Relaxed structures from a DFT study of SiMeCl3 adsorbed on bare α-Al2O3(0001)

They can include metastable forms and reference structures, such as a clean host or a free molecule. Learned potentials proposed many of the starting structures, and made any amorphous part.

A slab (Al56CCl3H3O84Si), relaxed in r2SCAN+rVV10 with the first 35 atoms held:
148
Lattice="12.5758 0 0 -6.2879 10.891 0 0 0 28" pbc="T T F"
Al 0.001 0 5
Al 8.085 1.556 5
Al 3.594 3.112 5
Al -0.897 4.668 5
Al 7.187 6.224 5
Al 2.696 7.78 5
Al -1.796 9.335 5
O 11.002 0.59 5.137
O 1.299 1.069 5.137
O 3.871 1.453 5.137
O 6.511 2.146 5.137
O 9.383 2.625 5.137
O -0.621 3.009 5.137
O 2.019 3.702 5.137
O 4.892 4.181 5.137
O 7.464 4.565 5.137
O -2.472 5.258 5.137
O 0.401 5.737 5.137
O 2.972 6.121 5.137
O 5.612 6.814 5.137
O -4.091 7.293 5.137
O -1.519 7.677 5.137
O 1.121 8.369 5.137
O 3.994 8.848 5.137
O 6.565 9.233 5.137
O -3.37 9.925 5.137
O -0.498 10.404 5.137
O 2.074 10.789 5.137
Al 5.391 1.038 6.002
Al 0.899 2.594 6.002
Al 8.984 4.149 6.002
Al 4.492 5.705 6.002
Al 0.001 7.261 6.002
Al -4.49 8.817 6.002
Al 3.594 10.373 6.002
Al 2.695 0.517 6.284
Al 10.78 2.074 6.284
Al 6.29 3.631 6.284
Al 1.797 5.188 6.284
Al -2.695 6.744 6.284
Al 5.392 8.298 6.285
Al 0.899 9.854 6.283
O 4.28 0.066 7.278
O 6.793 0.562 7.282
O 9.594 0.934 7.282
O -0.214 1.617 7.284
O 2.301 2.118 7.284
O 5.104 2.491 7.283
O 7.87 3.172 7.283
O 10.388 3.671 7.284
O 0.611 4.045 7.283
O 3.377 4.729 7.284
O 5.894 5.228 7.282
O 8.697 5.596 7.278
O -1.112 6.286 7.281
O 1.402 6.785 7.282
O 4.203 7.157 7.282
O 6.97 7.842 7.279
O -3.089 8.34 7.278
O -0.287 8.715 7.282
O 2.479 9.397 7.282
O 4.991 9.897 7.278
O -4.779 10.272 7.281
Al 8.087 1.555 8.178
Al 3.596 3.112 8.178
Al -0.898 4.671 8.178
Al 7.192 6.225 8.174
Al 2.695 7.78 8.178
Al -1.801 9.338 8.173
Al 6.286 10.885 8.177
Al 5.392 1.038 8.579
Al 0.899 2.59 8.574
Al 8.984 4.149 8.583
Al 4.494 5.707 8.582
Al -0.002 7.265 8.581
Al -4.491 8.816 8.603
Al 3.595 10.372 8.582
O 8.375 0.104 9.479
O 11.172 0.474 9.482
O 1.116 0.98 9.485
O 3.886 1.659 9.482
O 6.681 2.031 9.484
O 9.199 2.531 9.48
O -0.601 3.211 9.488
O 2.186 3.583 9.487
O 4.706 4.088 9.481
O 7.477 4.767 9.48
O -2.299 5.143 9.481
O 0.214 5.647 9.478
O 2.985 6.327 9.481
O 5.785 6.7 9.478
O 8.3 7.183 9.459
O -1.509 7.886 9.476
O 1.294 8.256 9.479
O 3.81 8.757 9.482
O 6.566 9.448 9.464
O -3.184 9.822 9.457
O -0.681 10.319 9.485
Al 2.693 0.499 10.465
Al 10.781 2.068 10.479
Al 6.293 3.635 10.478
Al 1.796 5.193 10.478
Al -2.707 6.756 10.476
Al 5.406 8.3 10.477
Al 0.898 9.853 10.475
Al 8.088 1.556 10.761
Al 3.596 3.11 10.759
Al -0.905 4.677 10.76
Al 7.193 6.237 10.754
Al 2.701 7.782 10.759
Al -1.812 9.333 10.753
Al -6.276 10.873 10.761
O 6.973 0.444 11.626
O 9.607 1.139 11.626
O -0.397 1.512 11.623
O 2.471 1.997 11.62
O 5.114 2.696 11.627
O 7.686 3.079 11.625
O -2.017 3.558 11.623
O 0.619 4.263 11.62
O 3.195 4.635 11.623
O 6.072 5.12 11.621
O 8.706 5.812 11.628
O -1.305 6.2 11.623
O 1.576 6.676 11.623
O 4.22 7.365 11.624
O 6.801 7.76 11.608
O -2.937 8.237 11.605
O -0.283 8.923 11.617
O 2.295 9.303 11.624
O 5.174 9.779 11.633
O -4.756 10.45 11.618
O -2.202 10.861 11.63
Al 5.396 1.034 11.716
Al 0.891 2.6 11.667
Al 8.983 4.152 11.747
Al 4.495 5.705 11.741
Al -0.002 7.264 11.744
Al 3.597 10.37 11.744
Al -4.492 8.807 12.001
H 2.547 0.943 13.589
Cl -4.554 8.635 14.416
C 2.439 0.868 14.676
Cl -1.389 9.686 14.688
H 1.391 1.012 14.947
H 3.042 1.645 15.151
Si -3.287 10.119 15.235
Cl -3.495 9.833 17.238

A slab (Al56CCl3H3O84Si), relaxed in r2SCAN+rVV10 with the first 35 atoms held:
148
Lattice="12.5758 0 0 -6.2879 10.891 0 0 0 28" pbc="T T F"
Al 0.001 0 5
Al 8.085 1.556 5
Al 3.594 3.112 5
Al -0.897 4.668 5
Al 7.187 6.224 5
Al 2.696 7.78 5
Al -1.796 9.335 5
O 11.002 0.59 5.137
O 1.299 1.069 5.137
O 3.871 1.453 5.137
O 6.511 2.146 5.137
O 9.383 2.625 5.137
O -0.621 3.009 5.137
O 2.019 3.702 5.137
O 4.892 4.181 5.137
O 7.464 4.565 5.137
O -2.472 5.258 5.137
O 0.401 5.737 5.137
O 2.972 6.121 5.137
O 5.612 6.814 5.137
O -4.091 7.293 5.137
O -1.519 7.677 5.137
O 1.121 8.369 5.137
O 3.994 8.848 5.137
O 6.565 9.233 5.137
O -3.37 9.925 5.137
O -0.498 10.404 5.137
O 2.074 10.789 5.137
Al 5.391 1.038 6.002
Al 0.899 2.594 6.002
Al 8.984 4.149 6.002
Al 4.492 5.705 6.002
Al 0.001 7.261 6.002
Al -4.49 8.817 6.002
Al 3.594 10.373 6.002
Al 2.695 0.52 6.284
Al 10.781 2.075 6.284
Al 6.289 3.631 6.284
Al 1.796 5.185 6.284
Al -2.694 6.742 6.284
Al 5.391 8.299 6.284
Al 0.899 9.854 6.284
O 4.277 0.062 7.283
O 6.791 0.562 7.282
O 9.592 0.934 7.282
O -0.216 1.618 7.279
O 2.301 2.116 7.278
O 5.102 2.493 7.284
O 7.869 3.174 7.282
O 10.382 3.673 7.277
O 0.612 4.047 7.279
O 3.382 4.733 7.279
O 5.894 5.23 7.282
O 8.696 5.602 7.28
O -1.111 6.285 7.282
O 1.405 6.785 7.285
O 4.204 7.158 7.284
O 6.97 7.838 7.284
O -3.088 8.339 7.282
O -0.286 8.713 7.283
O 2.479 9.397 7.283
O 4.996 9.895 7.282
O -4.778 10.264 7.277
Al 0.005 0.002 8.174
Al 8.085 1.557 8.178
Al 3.588 3.114 8.175
Al -0.898 4.662 8.174
Al 7.19 6.221 8.178
Al 2.697 7.783 8.179
Al -1.796 9.336 8.178
Al 5.387 1.04 8.582
Al 0.898 2.591 8.603
Al 8.986 4.148 8.582
Al 4.492 5.705 8.572
Al 0.001 7.258 8.581
Al -4.491 8.818 8.582
Al 3.596 10.376 8.582
O 8.374 0.104 9.481
O 11.175 0.477 9.477
O 1.115 0.959 9.458
O 3.881 1.663 9.479
O 6.682 2.033 9.48
O 9.2 2.533 9.482
O -0.619 3.225 9.464
O 2.204 3.596 9.459
O 4.709 4.1 9.489
O 7.479 4.772 9.478
O -2.301 5.143 9.476
O 0.221 5.643 9.48
O 2.99 6.324 9.489
O 5.777 6.695 9.49
O 8.3 7.198 9.479
O -1.505 7.885 9.478
O 1.292 8.252 9.487
O 3.807 8.758 9.48
O 6.578 9.435 9.481
O -3.2 9.812 9.482
O -0.683 10.314 9.481
Al 2.681 0.532 10.479
Al 10.797 2.078 10.477
Al 6.29 3.628 10.478
Al 1.791 5.168 10.467
Al -2.69 6.739 10.47
Al 5.393 8.307 10.48
Al 0.897 9.857 10.479
Al 0.007 0.016 10.754
Al 8.091 1.557 10.759
Al 3.574 3.105 10.757
Al -0.886 4.654 10.755
Al 7.196 6.223 10.761
Al 2.693 7.78 10.763
Al -1.802 9.342 10.758
O 6.965 0.451 11.623
O 9.611 1.144 11.624
O -0.384 1.539 11.604
O 2.446 2.013 11.612
O 5.104 2.699 11.622
O 7.687 3.078 11.625
O -2.01 3.559 11.63
O 0.63 4.237 11.627
O 3.192 4.638 11.619
O 6.081 5.111 11.623
Al 4.504 5.706 11.646
O 8.714 5.807 11.625
O -1.296 6.188 11.604
O 1.572 6.665 11.632
O 4.214 7.369 11.624
O 6.789 7.747 11.623
O -2.915 8.226 11.622
O -0.279 8.924 11.624
O 2.295 9.305 11.627
O 5.175 9.791 11.622
O -4.77 10.48 11.631
O -2.202 10.866 11.623
Al 5.388 1.041 11.744
Al 8.988 4.146 11.745
Al -0.005 7.263 11.736
Al -4.49 8.82 11.744
Al 3.597 10.375 11.744
Al 0.891 2.592 12.004
H 2.268 5.497 13.569
Cl 0.791 2.509 14.432
C 2.354 5.334 14.647
Cl -0.85 5.415 14.687
H 3.244 4.739 14.86
Si 0.858 4.471 15.223
H 2.434 6.297 15.157
Cl 0.842 4.135 17.229

A slab (Al56CCl3H3O84Si), relaxed in r2SCAN+rVV10 with the first 35 atoms held:
148
Lattice="12.5758 0 0 -6.2879 10.891 0 0 0 28" pbc="T T F"
Al 0.001 0 5
Al 8.085 1.556 5
Al 3.594 3.112 5
Al -0.897 4.668 5
Al 7.187 6.224 5
Al 2.696 7.78 5
Al -1.796 9.335 5
O 11.002 0.59 5.137
O 1.299 1.069 5.137
O 3.871 1.453 5.137
O 6.511 2.146 5.137
O 9.383 2.625 5.137
O -0.621 3.009 5.137
O 2.019 3.702 5.137
O 4.892 4.181 5.137
O 7.464 4.565 5.137
O -2.472 5.258 5.137
O 0.401 5.737 5.137
O 2.972 6.121 5.137
O 5.612 6.814 5.137
O -4.091 7.293 5.137
O -1.519 7.677 5.137
O 1.121 8.369 5.137
O 3.994 8.848 5.137
O 6.565 9.233 5.137
O -3.37 9.925 5.137
O -0.498 10.404 5.137
O 2.074 10.789 5.137
Al 5.391 1.038 6.002
Al 0.899 2.594 6.002
Al 8.984 4.149 6.002
Al 4.492 5.705 6.002
Al 0.001 7.261 6.002
Al -4.49 8.817 6.002
Al 3.594 10.373 6.002
Al 2.695 0.52 6.284
Al 10.782 2.074 6.284
Al 6.288 3.631 6.284
Al 1.797 5.185 6.284
Al -2.694 6.743 6.283
Al 5.391 8.299 6.284
Al 0.899 9.854 6.284
O 4.278 0.061 7.282
O 6.792 0.56 7.283
O 9.592 0.935 7.285
O -0.216 1.618 7.279
O 2.302 2.116 7.279
O 5.103 2.49 7.282
O 7.869 3.174 7.284
O 10.38 3.674 7.279
O 0.612 4.047 7.278
O 3.383 4.733 7.277
O 5.897 5.229 7.284
O 8.694 5.601 7.282
O -1.115 6.283 7.284
O 1.402 6.785 7.283
O 4.205 7.158 7.283
O 6.972 7.841 7.28
O -3.088 8.339 7.282
O -0.287 8.712 7.282
O 2.48 9.398 7.283
O 4.995 9.898 7.283
O -4.777 10.266 7.277
Al 0.007 0.003 8.174
Al 8.082 1.556 8.179
Al 3.591 3.115 8.174
Al -0.896 4.662 8.175
Al 7.188 6.228 8.178
Al 2.696 7.779 8.178
Al -1.796 9.335 8.178
Al 5.387 1.038 8.582
Al 0.902 2.594 8.603
Al 8.983 4.15 8.572
Al 4.492 5.704 8.582
Al 0 7.257 8.582
Al -4.49 8.82 8.582
Al 3.596 10.374 8.581
O 8.378 0.105 9.486
O 11.173 0.481 9.48
O 1.111 0.963 9.464
O 3.882 1.659 9.477
O 6.682 2.029 9.48
O 9.198 2.539 9.489
O -0.622 3.222 9.459
O 2.207 3.598 9.458
O 4.71 4.091 9.48
O 7.484 4.767 9.49
O -2.311 5.14 9.488
O 0.214 5.641 9.479
O 2.985 6.326 9.482
O 5.787 6.7 9.479
O 8.299 7.202 9.478
O -1.507 7.882 9.48
O 1.292 8.254 9.481
O 3.807 8.757 9.478
O 6.579 9.439 9.476
O -3.199 9.812 9.481
O -0.682 10.312 9.481
Al 2.684 0.531 10.477
Al 10.8 2.079 10.467
Al 6.28 3.629 10.48
Al 1.793 5.168 10.478
Al -2.692 6.745 10.478
Al 5.392 8.304 10.471
Al 0.897 9.851 10.479
Al 0.007 0.018 10.755
Al 8.086 1.554 10.762
Al 3.577 3.11 10.754
Al -0.882 4.654 10.757
Al 7.183 6.232 10.761
Al 2.693 7.772 10.758
Al -1.799 9.34 10.759
O 6.965 0.447 11.627
O 9.612 1.141 11.632
O -0.389 1.54 11.628
O 2.453 2.01 11.604
O 5.104 2.698 11.622
O 7.682 3.077 11.624
O -2.018 3.557 11.62
O 0.629 4.223 11.61
Al 8.977 4.159 11.648
O 3.191 4.632 11.631
O 6.066 5.117 11.623
O 8.704 5.822 11.623
O -1.295 6.182 11.622
O 1.574 6.663 11.623
O 4.216 7.365 11.622
O 6.785 7.754 11.625
O -2.915 8.229 11.624
O -0.278 8.918 11.623
O 2.294 9.299 11.624
O 5.172 9.787 11.605
O -4.77 10.482 11.631
O -2.201 10.863 11.624
Al 5.387 1.039 11.744
Al 4.489 5.704 11.744
Al -0.001 7.258 11.744
Al -4.49 8.822 11.746
Al 3.595 10.366 11.733
Al 0.904 2.588 12.006
H 10.27 2.314 13.567
Cl 1.023 2.564 14.432
C 10.368 2.472 14.645
Cl 5.645 10.567 14.695
H 10.428 3.542 14.856
Si -0.702 1.628 15.223
H 9.5 2.05 15.157
Cl -0.406 1.793 17.229

A slab (Al56CCl3H3O84Si), relaxed in r2SCAN+rVV10 with the first 35 atoms held:
148
Lattice="12.5758 0 0 -6.2879 10.891 0 0 0 28" pbc="T T F"
Al 0.001 0 5
Al 8.085 1.556 5
Al 3.594 3.112 5
Al -0.897 4.668 5
Al 7.187 6.224 5
Al 2.696 7.78 5
Al -1.796 9.335 5
O 11.002 0.59 5.137
O 1.299 1.069 5.137
O 3.871 1.453 5.137
O 6.511 2.146 5.137
O 9.383 2.625 5.137
O -0.621 3.009 5.137
O 2.019 3.702 5.137
O 4.892 4.181 5.137
O 7.464 4.565 5.137
O -2.472 5.258 5.137
O 0.401 5.737 5.137
O 2.972 6.121 5.137
O 5.612 6.814 5.137
O -4.091 7.293 5.137
O -1.519 7.677 5.137
O 1.121 8.369 5.137
O 3.994 8.848 5.137
O 6.565 9.233 5.137
O -3.37 9.925 5.137
O -0.498 10.404 5.137
O 2.074 10.789 5.137
Al 5.391 1.038 6.002
Al 0.899 2.594 6.002
Al 8.984 4.149 6.002
Al 4.492 5.705 6.002
Al 0.001 7.261 6.002
Al -4.49 8.817 6.002
Al 3.594 10.373 6.002
Al 2.697 0.518 6.285
Al 10.782 2.077 6.283
Al 6.288 3.632 6.284
Al 1.798 5.186 6.285
Al -2.695 6.744 6.285
Al 5.392 8.295 6.283
Al 0.896 9.854 6.284
O 4.284 0.064 7.279
O 6.804 0.558 7.292
O 9.59 0.933 7.283
O -0.22 1.61 7.293
O 2.299 2.117 7.287
O 5.106 2.486 7.281
O 7.87 3.176 7.277
O 10.387 3.671 7.281
O 0.61 4.042 7.284
O 3.376 4.731 7.283
O 5.892 5.231 7.278
O 8.697 5.6 7.276
O -1.113 6.284 7.284
O 1.397 6.782 7.279
O 4.198 7.166 7.288
O 6.972 7.844 7.273
O -3.087 8.34 7.28
O -0.288 8.713 7.281
O 2.481 9.395 7.284
O 4.992 9.901 7.279
O -4.774 10.271 7.277
Al 8.088 1.574 8.186
Al 3.599 3.112 8.179
Al -0.899 4.666 8.18
Al 7.188 6.229 8.167
Al 2.679 7.771 8.185
Al -1.797 9.338 8.178
Al -6.274 10.878 8.182
Al 3.594 10.371 8.526
Al 5.392 1.033 8.586
Al 0.899 2.591 8.588
Al 8.983 4.158 8.582
Al 4.492 5.708 8.596
Al -0.008 7.258 8.585
Al -4.483 8.815 8.604
O 8.417 0.079 9.521
O 11.133 0.456 9.514
O 1.107 0.97 9.486
O 3.885 1.655 9.485
O 6.693 2.026 9.479
O 9.193 2.542 9.473
O -0.61 3.213 9.485
O 2.192 3.59 9.489
O 4.704 4.077 9.464
O 7.474 4.772 9.469
O -2.3 5.146 9.482
O 0.216 5.643 9.484
O 2.979 6.341 9.478
O 5.791 6.713 9.46
O 8.301 7.186 9.462
O -1.512 7.882 9.482
O 1.285 8.246 9.477
O 3.808 8.794 9.507
O 6.573 9.448 9.454
O -3.183 9.822 9.465
O -0.678 10.31 9.484
Al 2.695 0.502 10.486
Al 10.777 2.09 10.498
Al 6.284 3.641 10.464
Al 1.806 5.189 10.485
Al -2.708 6.753 10.479
Al 5.414 8.291 10.47
Al 0.882 9.838 10.499
Al 7.186 6.235 10.74
Al 8.079 1.575 10.783
Al 3.598 3.118 10.761
Al -0.896 4.676 10.761
Al 2.693 7.767 10.779
Al -1.819 9.332 10.76
Al -6.264 10.873 10.775
Al 3.578 10.385 11.308
O 6.957 0.452 11.62
O 9.607 1.153 11.605
O -0.389 1.519 11.621
O 2.478 2.001 11.626
O 5.117 2.701 11.625
O 7.678 3.098 11.629
O -2.015 3.572 11.633
O 0.626 4.254 11.627
O 3.214 4.648 11.634
O 6.061 5.118 11.582
O 8.696 5.817 11.629
O -1.306 6.195 11.628
O 1.57 6.665 11.639
O 4.223 7.355 11.624
O 6.79 7.753 11.617
O -2.941 8.232 11.617
O -0.296 8.917 11.633
O 2.292 9.302 11.602
O 5.155 9.776 11.586
O -4.758 10.439 11.634
O -2.2 10.855 11.635
Al 0.902 2.594 11.749
Al 5.383 1.039 11.751
Al 8.983 4.159 11.755
Al -0.006 7.261 11.755
Al 4.51 5.71 11.894
Al -4.496 8.796 12.009
H 4.919 9.201 13.486
Cl -4.551 8.43 14.449
Cl 5.667 5.986 14.496
C 4.858 9.112 14.578
H 3.858 8.776 14.858
H 5.061 10.084 15.03
Si 6.089 7.899 15.118
Cl 6.353 7.787 17.131

A slab (Al56CCl3H3O84Si), relaxed in r2SCAN+rVV10 with the first 35 atoms held:
148
Lattice="12.5758 0 0 -6.2879 10.891 0 0 0 28" pbc="T T F"
Al 0.001 0 5
Al 8.085 1.556 5
Al 3.594 3.112 5
Al -0.897 4.668 5
Al 7.187 6.224 5
Al 2.696 7.78 5
Al -1.796 9.335 5
O 11.002 0.59 5.137
O 1.299 1.069 5.137
O 3.871 1.453 5.137
O 6.511 2.146 5.137
O 9.383 2.625 5.137
O -0.621 3.009 5.137
O 2.019 3.702 5.137
O 4.892 4.181 5.137
O 7.464 4.565 5.137
O -2.472 5.258 5.137
O 0.401 5.737 5.137
O 2.972 6.121 5.137
O 5.612 6.814 5.137
O -4.091 7.293 5.137
O -1.519 7.677 5.137
O 1.121 8.369 5.137
O 3.994 8.848 5.137
O 6.565 9.233 5.137
O -3.37 9.925 5.137
O -0.498 10.404 5.137
O 2.074 10.789 5.137
Al 5.391 1.038 6.002
Al 0.899 2.594 6.002
Al 8.984 4.149 6.002
Al 4.492 5.705 6.002
Al 0.001 7.261 6.002
Al -4.49 8.817 6.002
Al 3.594 10.373 6.002
Al 2.694 0.516 6.275
Al 10.78 2.076 6.286
Al 6.294 3.633 6.284
Al 1.793 5.19 6.285
Al -2.695 6.74 6.281
Al 5.39 8.3 6.283
Al 0.902 9.855 6.286
O 4.279 0.069 7.285
O 6.793 0.566 7.285
O 9.591 0.936 7.284
O -0.215 1.621 7.275
O 2.301 2.123 7.271
O 5.1 2.489 7.286
O 7.867 3.178 7.279
O 10.381 3.676 7.274
O 0.623 4.05 7.294
O 3.372 4.738 7.285
O 5.891 5.235 7.284
O 8.695 5.598 7.278
O -1.104 6.283 7.284
O 1.409 6.785 7.292
O 4.202 7.161 7.292
O 6.969 7.833 7.279
O -3.085 8.325 7.261
O -0.277 8.708 7.276
O 2.478 9.4 7.289
O 4.988 9.897 7.274
O -4.778 10.266 7.266
Al 3.583 3.118 8.119
Al -1.783 9.313 8.149
Al 8.088 1.569 8.183
Al -0.905 4.666 8.18
Al 7.195 6.213 8.187
Al 2.694 7.789 8.192
Al 6.285 10.886 8.157
Al 5.408 1.033 8.6
Al 0.881 2.614 8.619
Al 8.989 4.157 8.591
Al 4.499 5.739 8.588
Al 0.012 7.249 8.596
Al -4.513 8.782 8.576
Al 3.593 10.384 8.591
O 1.142 0.989 9.43
O -0.635 3.24 9.446
O 4.735 4.103 9.445
O 6.571 9.462 9.444
O -3.169 9.762 9.38
O 8.366 0.113 9.489
O 11.183 0.497 9.469
O 3.823 1.683 9.483
O 6.684 2.05 9.472
O 9.192 2.54 9.483
O 2.213 3.556 9.538
O 7.478 4.778 9.485
O -2.299 5.159 9.48
O 0.234 5.637 9.498
O 2.995 6.318 9.515
O 5.793 6.723 9.498
O 8.302 7.183 9.464
O -1.493 7.88 9.482
O 1.296 8.256 9.499
O 3.813 8.768 9.493
O -0.684 10.3 9.464
Al 2.7 0.386 10.219
Al 10.795 2.095 10.471
Al 6.318 3.642 10.476
Al 1.771 5.151 10.547
Al -2.698 6.76 10.485
Al 5.424 8.343 10.491
Al 0.891 9.876 10.493
Al 3.679 3.208 10.637
Al 0.019 0.078 10.742
Al -1.79 9.349 10.741
Al 8.069 1.562 10.771
Al -0.878 4.665 10.757
Al 7.199 6.275 10.782
Al 2.702 7.788 10.774
O 4.031 0.054 11.506
O -4.71 10.543 11.479
O 6.914 0.475 11.626
O 9.601 1.154 11.621
O -0.365 1.586 11.582
O 5.063 2.683 11.589
O 7.678 3.094 11.64
O -2.015 3.571 11.619
O 0.624 4.191 11.636
O 3.21 4.599 11.645
O 6.061 5.136 11.619
O 8.709 5.821 11.64
O -1.293 6.202 11.621
O 4.232 7.39 11.647
O 6.843 7.825 11.637
O -2.938 8.276 11.597
O -0.29 8.941 11.644
O 2.302 9.325 11.633
O 5.203 9.832 11.626
O 1.581 6.673 11.654
Al 8.988 4.161 11.787
Al 4.484 5.725 11.768
Al 0.001 7.275 11.774
Al 3.611 10.391 11.767
Al 5.348 1.045 11.992
Al -4.466 8.925 11.999
Al 0.455 2.741 12.578
O 2.068 1.978 12.998
Si 2.584 1.113 14.208
Cl 4.749 1.063 14.279
Cl -4.178 9.893 14.271
Cl -0.452 3.075 14.506
C 2.213 1.601 15.936
H 1.155 1.455 16.145
H 2.438 2.661 16.066
H 2.815 1.013 16.631

A slab (Al56CCl3H3O84Si), relaxed in r2SCAN+rVV10 with the first 35 atoms held:
148
Lattice="12.5758 0 0 -6.2879 10.891 0 0 0 28" pbc="T T F"
Al 0.001 0 5
Al 8.085 1.556 5
Al 3.594 3.112 5
Al -0.897 4.668 5
Al 7.187 6.224 5
Al 2.696 7.78 5
Al -1.796 9.335 5
O 11.002 0.59 5.137
O 1.299 1.069 5.137
O 3.871 1.453 5.137
O 6.511 2.146 5.137
O 9.383 2.625 5.137
O -0.621 3.009 5.137
O 2.019 3.702 5.137
O 4.892 4.181 5.137
O 7.464 4.565 5.137
O -2.472 5.258 5.137
O 0.401 5.737 5.137
O 2.972 6.121 5.137
O 5.612 6.814 5.137
O -4.091 7.293 5.137
O -1.519 7.677 5.137
O 1.121 8.369 5.137
O 3.994 8.848 5.137
O 6.565 9.233 5.137
O -3.37 9.925 5.137
O -0.498 10.404 5.137
O 2.074 10.789 5.137
Al 5.391 1.038 6.002
Al 0.899 2.594 6.002
Al 8.984 4.149 6.002
Al 4.492 5.705 6.002
Al 0.001 7.261 6.002
Al -4.49 8.817 6.002
Al 3.594 10.373 6.002
Al 2.698 0.516 6.28
Al 10.781 2.072 6.284
Al 6.291 3.632 6.284
Al 1.797 5.194 6.281
Al -2.694 6.745 6.279
Al 5.388 8.299 6.283
Al 0.899 9.853 6.287
O 4.275 0.065 7.29
O 6.793 0.561 7.282
O 9.596 0.945 7.293
O -0.211 1.618 7.291
O 2.296 2.118 7.276
O 5.103 2.487 7.279
O 7.875 3.178 7.283
O 10.381 3.678 7.27
O 0.627 4.039 7.28
O 3.372 4.734 7.279
O 5.894 5.235 7.281
O 8.691 5.602 7.284
O -1.12 6.281 7.273
O 1.406 6.787 7.278
O 4.201 7.16 7.288
O 6.966 7.842 7.281
O -3.094 8.333 7.263
O -0.281 8.707 7.271
O 2.486 9.404 7.283
O 4.996 9.897 7.285
O -4.781 10.271 7.278
Al 3.589 3.113 8.115
Al -0.888 4.664 8.124
Al 8.076 1.558 8.184
Al 7.182 6.224 8.189
Al 2.687 7.785 8.188
Al -1.785 9.314 8.169
Al -6.284 10.884 8.18
Al 5.407 1.026 8.624
Al 0.895 2.607 8.63
Al 8.972 4.166 8.566
Al 4.493 5.735 8.591
Al 0.009 7.277 8.614
Al -4.507 8.792 8.566
Al 3.588 10.371 8.587
O -0.648 3.24 9.441
O 4.738 4.099 9.431
O 0.231 5.628 9.42
O -3.194 9.77 9.415
O 8.383 0.124 9.487
O 11.198 0.489 9.469
O 1.144 0.995 9.493
O 3.819 1.689 9.461
O 6.705 2.055 9.452
O 9.215 2.587 9.515
O 2.208 3.56 9.538
O 7.479 4.775 9.496
O -2.33 5.14 9.506
O 2.985 6.317 9.499
O 5.794 6.722 9.483
O 8.297 7.201 9.474
O -1.518 7.895 9.456
O 1.314 8.272 9.473
O 3.82 8.767 9.492
O 6.6 9.466 9.493
O -0.682 10.281 9.458
Al 2.742 0.401 10.271
Al 10.785 2.053 10.377
Al 6.301 3.614 10.5
Al 1.77 5.161 10.534
Al -2.693 6.802 10.482
Al 5.395 8.333 10.489
Al 0.878 9.862 10.521
Al 3.701 3.203 10.624
Al -0.871 4.777 10.637
Al 0.036 0.103 10.805
Al 8.032 1.54 10.787
Al 7.179 6.25 10.777
Al 2.672 7.78 10.77
Al -1.747 9.37 10.787
O 4.074 0.083 11.505
O 6.885 0.463 11.593
O 9.609 1.172 11.601
O -0.412 1.604 11.643
O 5.067 2.648 11.571
O 7.699 3.097 11.629
Al 9.011 4.165 11.62
O 0.561 4.255 11.602
O 3.192 4.581 11.634
O 6.039 5.128 11.617
O 8.714 5.828 11.621
O -1.287 6.244 11.556
O 1.552 6.669 11.621
O 4.212 7.369 11.637
O 6.806 7.799 11.63
O -2.928 8.29 11.616
O 2.306 9.321 11.635
O 5.194 9.839 11.63
O -4.703 10.59 11.606
O -1.926 3.608 11.72
O -0.268 8.88 11.659
Al 4.462 5.706 11.83
Al -4.493 8.904 11.78
Al 3.6 10.399 11.77
Al 0.001 7.236 12.094
Al 5.361 1.043 12.238
Al -0.324 3.083 12.502
O -0.245 3.493 14.184
Cl 5.257 1.02 14.37
Cl -0.117 6.659 14.424
Cl 2.474 4.612 14.895
Si 0.445 4.631 15.045
C -0.094 4.651 16.799
H -1.178 4.75 16.862
H 0.196 3.707 17.265
H 0.371 5.47 17.347
